Relaxed surfaces of La2Te3O12 (C2/c)

Miller indices refer to the conventional cell with roughly a = 7.9 Å, b = 11.8 Å, c = 11.7 Å, beta = 109.3°. A slab's termination, or an adsorbate's site, needn't be the most stable one. Unless it was free, the lattice is the bulk crystal's, which may come from another functional.

A (010) slab (8 La, 48 O and 12 Te atoms), relaxed in r2SCAN:
68
Lattice="8.0582 0 0 -3.8953 11.0515 0 0 0 26.5421" pbc="T T F"
O 5.238 6.206 7.916
O -3.023 10.372 7.916
O 4.036 1.571 7.972
O 2.075 3.955 7.972
O 0.295 6.591 8.029
O 1.92 9.986 8.029
Te 3.055 2.763 8.929
Te -1.28 6.32 8.896
Te 3.495 10.257 8.896
La 2.914 6.24 8.972
La -0.699 10.338 8.972
O -1.451 8.004 9.715
O 3.667 8.573 9.715
O 2.241 1.418 9.901
O 3.869 4.108 9.901
O 7.274 0.603 10.036
O -1.163 4.923 10.036
O 1.502 6.221 10.792
O 4.636 6.54 10.824
O -2.421 10.037 10.824
O 0.714 10.356 10.792
O 5.027 2.068 11.23
O 1.083 3.458 11.23
Te -2.921 8.289 11.368
La 0.812 1.199 11.924
La 5.299 4.327 11.924
Te 4.998 0.478 12.127
Te 1.113 5.047 12.127
O -1.557 7.925 12.545
O 3.772 8.652 12.545
O 6.719 0.439 12.769
O -0.609 5.087 12.769
O 3.302 0.926 12.948
O 2.808 4.599 12.948
O 1.354 6.452 13.595
O 0.861 10.125 13.595
O 4.772 5.965 13.773
O -2.556 10.612 13.773
O 0.391 2.399 13.997
O 5.72 3.127 13.997
Te 3.05 6.004 14.415
Te -0.835 10.573 14.415
La -1.136 6.725 14.618
La 3.351 9.852 14.618
Te -0.974 2.763 15.174
O 3.08 7.593 15.312
O -0.864 8.984 15.312
O 6.584 1.015 15.718
O -0.473 4.511 15.718
O 3.449 0.695 15.75
O 2.661 4.831 15.75
O 5.326 6.129 16.506
O -3.111 10.449 16.506
O 0.294 6.944 16.641
O 1.921 9.634 16.641
O 0.496 2.478 16.827
O 5.614 3.047 16.827
La 4.861 0.714 17.571
Te 0.668 0.794 17.646
Te 5.443 4.731 17.646
La 1.249 4.812 17.571
Te 1.108 8.289 17.613
O 2.243 1.065 18.514
O 3.868 4.46 18.514
O 7.186 0.68 18.626
O -1.075 4.846 18.626
O 2.088 7.096 18.57
O 0.127 9.481 18.57

A (010) slab (8 La, 48 O and 12 Te atoms), relaxed in r2SCAN:
68
Lattice="8.0582 0 0 -3.8953 11.0515 0 0 0 26.4134" pbc="T T F"
O 1.29 6.221 7.683
O 0.925 10.356 7.683
O 5.054 6.702 7.931
O -2.838 9.876 7.931
O 5.092 2.16 8.337
O 1.018 3.366 8.337
Te -2.921 8.289 8.827
Te 5.071 0.43 9.025
La 0.97 1.111 8.988
La 5.141 4.415 8.988
Te 1.04 5.096 9.025
O 6.838 0.451 9.679
O -0.727 5.074 9.679
O 3.297 0.767 9.836
O 2.813 4.759 9.836
O -1.433 8.186 9.885
O 3.649 8.392 9.885
O 1.219 6.385 10.67
O 0.996 10.192 10.67
O 0.468 2.366 10.94
O 5.643 3.16 10.94
O 4.748 5.997 10.904
O -2.533 10.58 10.904
Te 2.961 6.063 11.446
Te -0.746 10.515 11.446
La -1.11 6.652 11.798
La 3.326 9.926 11.798
Te -0.974 2.763 11.961
O 2.944 7.639 12.411
O -0.729 8.938 12.411
O 3.427 0.736 12.695
O 2.683 4.789 12.695
O 6.558 1.199 12.761
O -0.447 4.326 12.761
O 5.509 6.262 13.718
O 0.581 6.725 13.653
O 1.634 9.852 13.653
O -3.293 10.315 13.718
O 0.863 2.114 14.003
O 5.248 3.412 14.003
Te 1.108 8.289 14.452
La 4.867 1.126 14.616
La 1.244 4.4 14.616
Te 0.879 0.537 14.967
Te 5.231 4.989 14.967
O 2.667 0.471 15.51
O 3.444 5.055 15.51
O 2.549 7.892 15.474
O -0.334 8.685 15.474
O 7.196 0.859 15.744
O -1.085 4.666 15.744
O 4.543 2.66 16.528
O 1.567 2.866 16.528
O 5.379 6.293 16.577
O -3.164 10.284 16.577
O 0.861 5.977 16.735
O 1.354 10.6 16.735
Te -0.906 5.956 17.389
La 3.051 6.637 17.426
La -0.836 9.941 17.426
Te 3.121 10.622 17.389
Te 3.055 2.763 17.586
O -0.884 7.686 18.077
O 3.1 8.892 18.077
O 2.972 1.176 18.483
O 3.138 4.35 18.483
O 7.267 0.696 18.73
O -1.157 4.83 18.73

A (110) slab (8 La, 48 O and 12 Te atoms), relaxed in r2SCAN:
68
Lattice="7.0764 0 0 -2.2179 11.5061 0 0 0 28.0515" pbc="T T F"
O 2.141 2.41 6.718
O 2.407 5.233 7.817
O -0.152 8.217 7.781
Te 2.671 3.44 8.063
O 4.372 3.302 8.728
O 2.53 9.622 8.821
La 2.028 7.241 8.98
Te -1.209 8.61 9.202
O 4.485 7.44 9.267
O 2.781 0.126 9.519
O -1.891 10.255 9.583
O 1.851 2.943 9.686
O 0.556 5.6 10.033
Te 2.109 10.863 10.065
O 5.432 0.822 10.227
O 0.183 8.443 10.414
La 0.782 0.894 10.642
La 4.197 3.036 11.104
O -0.392 3.137 11.371
O 2.537 7.086 11.433
O 4.738 5.319 11.485
Te 0.662 4.634 11.552
O 2.079 10.154 11.739
O 2.75 1.151 12.111
O 2.303 4.158 12.156
O 5.267 8.04 12.365
Te 4.047 6.71 12.467
La 0.632 8.306 12.762
O 0.047 0.458 12.893
O 0.143 5.743 12.927
O 4.676 2.003 13.48
Te 3.256 0.527 13.789
O 0.232 10.388 13.783
O 2.871 7.57 13.906
O 4.475 5.78 14.146
Te 6.309 1.317 14.262
O 0.039 2.962 14.268
O 2.671 11.346 14.572
O 0.128 7.607 15.125
O 2.441 1.386 15.158
La -0.361 5.043 15.29
Te 3.299 6.64 15.585
O 2.079 5.31 15.686
O 6.814 0.693 15.941
O 5.043 9.192 15.895
O 5.267 3.196 16.313
Te -0.391 8.716 16.499
O 4.81 6.264 16.618
O 2.609 8.031 16.566
O 0.662 10.213 16.681
La 3.15 10.314 16.947
La 1.706 0.949 17.41
O 0.087 4.907 17.638
O 4.132 1.022 17.825
Te 5.238 2.487 17.986
O -0.285 7.75 18.018
O -1.581 10.407 18.366
O -0.293 1.718 18.532
O 2.161 3.094 18.468
Te 1.479 4.74 18.85
O 2.862 5.91 18.784
La 5.318 6.108 19.072
O 4.817 3.728 19.231
O 2.975 10.048 19.324
Te 4.675 9.91 19.989
O 4.939 8.116 20.234
O 0.422 5.133 20.27
O -1.87 10.94 21.333

A (11-1) slab (8 La, 48 O and 12 Te atoms), relaxed in r2SCAN:
68
Lattice="7.0764 0 0 2.3703 11.5693 0 0 0 28.3126" pbc="T T F"
O 2.735 9.287 7.674
O 5.648 9.918 7.791
O 4.601 7.09 8.241
O 2.062 5.218 8.27
Te 4.318 8.871 8.468
O 7.442 7.894 8.656
La 7.855 10.239 8.746
O 0.185 0.075 9.308
Te 8.087 6.308 9.262
La 4.239 5.2 9.779
O 6.664 5.398 9.908
O 4.503 2.878 9.981
O 2.031 1.759 10.061
O 4.477 0.06 10.302
O 4.193 9.208 10.254
O 2.365 6.87 10.381
Te 0.719 0.539 11
Te 3.687 1.558 10.964
O 2.764 4.382 11.585
O 6.847 1.918 11.693
O 4.7 6.543 11.849
O 2.308 10.624 11.821
O 7.414 7.904 12.022
O 2.34 0.369 12.061
La 2.829 8.37 12.193
O 4.173 2.058 12.693
O 6.929 5.165 12.885
Te 6.214 6.856 12.883
Te 2.776 4.627 13.377
O 5.018 8.437 13.52
La 6.311 3 13.718
O 2.288 6.352 13.797
O 1.739 3.251 14.005
O 4.425 4.515 14.112
O 7.122 10.974 14.2
O 0.361 0.668 14.308
O 2.182 9.136 14.516
La 2.865 0.919 14.595
O 6.528 7.052 14.792
Te 8.771 10.861 14.935
Te 5.333 8.633 15.429
O 4.618 10.323 15.427
O 5.003 1.861 15.62
La 1.641 7.118 16.12
O 6.836 3.55 16.252
O 4.133 7.584 16.291
O 2.162 4.865 16.491
O 6.846 8.945 16.464
O 2.329 2.001 16.62
O 8.782 11.106 16.728
Te 5.49 2.362 17.348
Te 1.381 3.38 17.313
O 2.105 8.619 17.932
O 4.699 3.859 18.011
O 7.354 6.28 18.058
O 4.673 1.041 18.331
O 7.145 2.161 18.252
O 4.883 10.09 18.404
La 7.308 10.288 18.534
O 1.915 3.844 19.005
Te 3.46 9.18 19.051
La 3.692 5.25 19.567
O 4.104 7.594 19.657
Te 7.229 6.617 19.845
O 2.409 10.27 20.042
O 6.945 8.398 20.072
O 5.898 5.571 20.522
O 1.735 6.201 20.639

A (100) slab (12 La, 72 O and 18 Te atoms), relaxed in r2SCAN with the first 38 atoms held:
102
Lattice="11.6347 0 0 0 11.7179 0 0 0 28.6644" pbc="T T F"
O 7.854 1.677 12.171
O 3.781 7.536 12.171
O 2.037 2.842 12.693
O 9.598 8.701 12.693
O 5.232 2.439 13.066
La 7.309 3.756 13.149
O 6.403 8.298 13.066
La 4.326 9.615 13.149
O 5.335 5.469 13.244
O 6.3 11.328 13.244
Te 1.171 4.363 13.26
Te 10.464 10.222 13.26
O 3.34 0.316 13.377
O 8.294 6.175 13.377
O 2.478 5.411 13.937
O 11.268 5.599 13.905
O 9.157 11.27 13.937
O 0.366 11.458 13.905
Te 4.259 1.59 14.332
Te 7.376 7.449 14.332
O 9.157 3.629 14.728
O 2.478 9.488 14.728
O 0.366 3.44 14.759
O 11.268 9.299 14.759
O 3.34 2.864 15.287
O 8.294 8.723 15.287
O 6.3 3.57 15.42
Te 10.464 4.676 15.405
O 5.335 9.429 15.42
Te 1.171 10.535 15.405
La 4.326 5.283 15.516
La 7.309 11.142 15.516
O 5.232 0.741 15.599
O 6.403 6.6 15.599
O 2.037 0.338 15.971
O 9.598 6.197 15.971
O 7.854 1.503 16.493
O 3.781 7.362 16.493
O 6.515 5.832 7.928
O 5.12 11.691 7.928
O 9.46 1.946 8.832
O 2.174 7.805 8.832
O 8.359 4.179 9.179
O 11.193 4.509 9.234
O 3.276 10.038 9.179
O 0.441 10.368 9.234
Te 7.242 5.709 9.539
Te 4.393 11.568 9.539
La 1.616 5.748 9.594
La 10.019 11.607 9.594
Te 9.96 3.343 9.969
Te 1.675 9.202 9.969
O 3.007 0.92 10.109
O 8.627 6.779 10.109
O 5.734 1.25 10.346
O 5.9 7.109 10.346
O 11.122 1.973 10.731
O 3.584 5.192 10.676
O 0.512 7.832 10.731
O 8.051 11.051 10.676
O 6.375 4.774 10.996
O 5.26 10.633 10.996
Te 6.778 0.296 11.581
O 9.499 4.145 11.6
O 0.648 5.073 11.646
Te 4.857 6.155 11.581
O 2.136 10.004 11.6
O 10.987 10.932 11.646
La 1.402 0.772 11.736
La 10.232 6.631 11.736
La 1.402 2.408 16.928
La 10.232 8.267 16.928
O 10.987 3.966 17.018
O 0.648 9.825 17.018
Te 6.778 2.884 17.083
O 2.136 4.894 17.064
Te 4.857 8.743 17.083
O 9.499 10.753 17.064
O 5.26 4.265 17.669
O 6.375 10.124 17.669
O 11.122 1.207 17.933
O 0.512 7.066 17.933
O 8.051 3.847 17.989
O 3.584 9.706 17.989
O 5.734 1.93 18.318
O 5.9 7.789 18.318
O 3.007 2.26 18.556
O 8.627 8.119 18.556
Te 1.675 5.696 18.696
Te 9.96 11.555 18.696
Te 4.393 3.33 19.125
La 10.019 3.291 19.07
La 1.616 9.15 19.07
Te 7.242 9.189 19.125
O 0.441 4.53 19.43
O 11.193 10.389 19.43
O 3.276 4.86 19.485
O 8.359 10.719 19.485
O 9.46 1.235 19.832
O 2.174 7.093 19.832
O 5.12 3.208 20.736
O 6.515 9.067 20.736
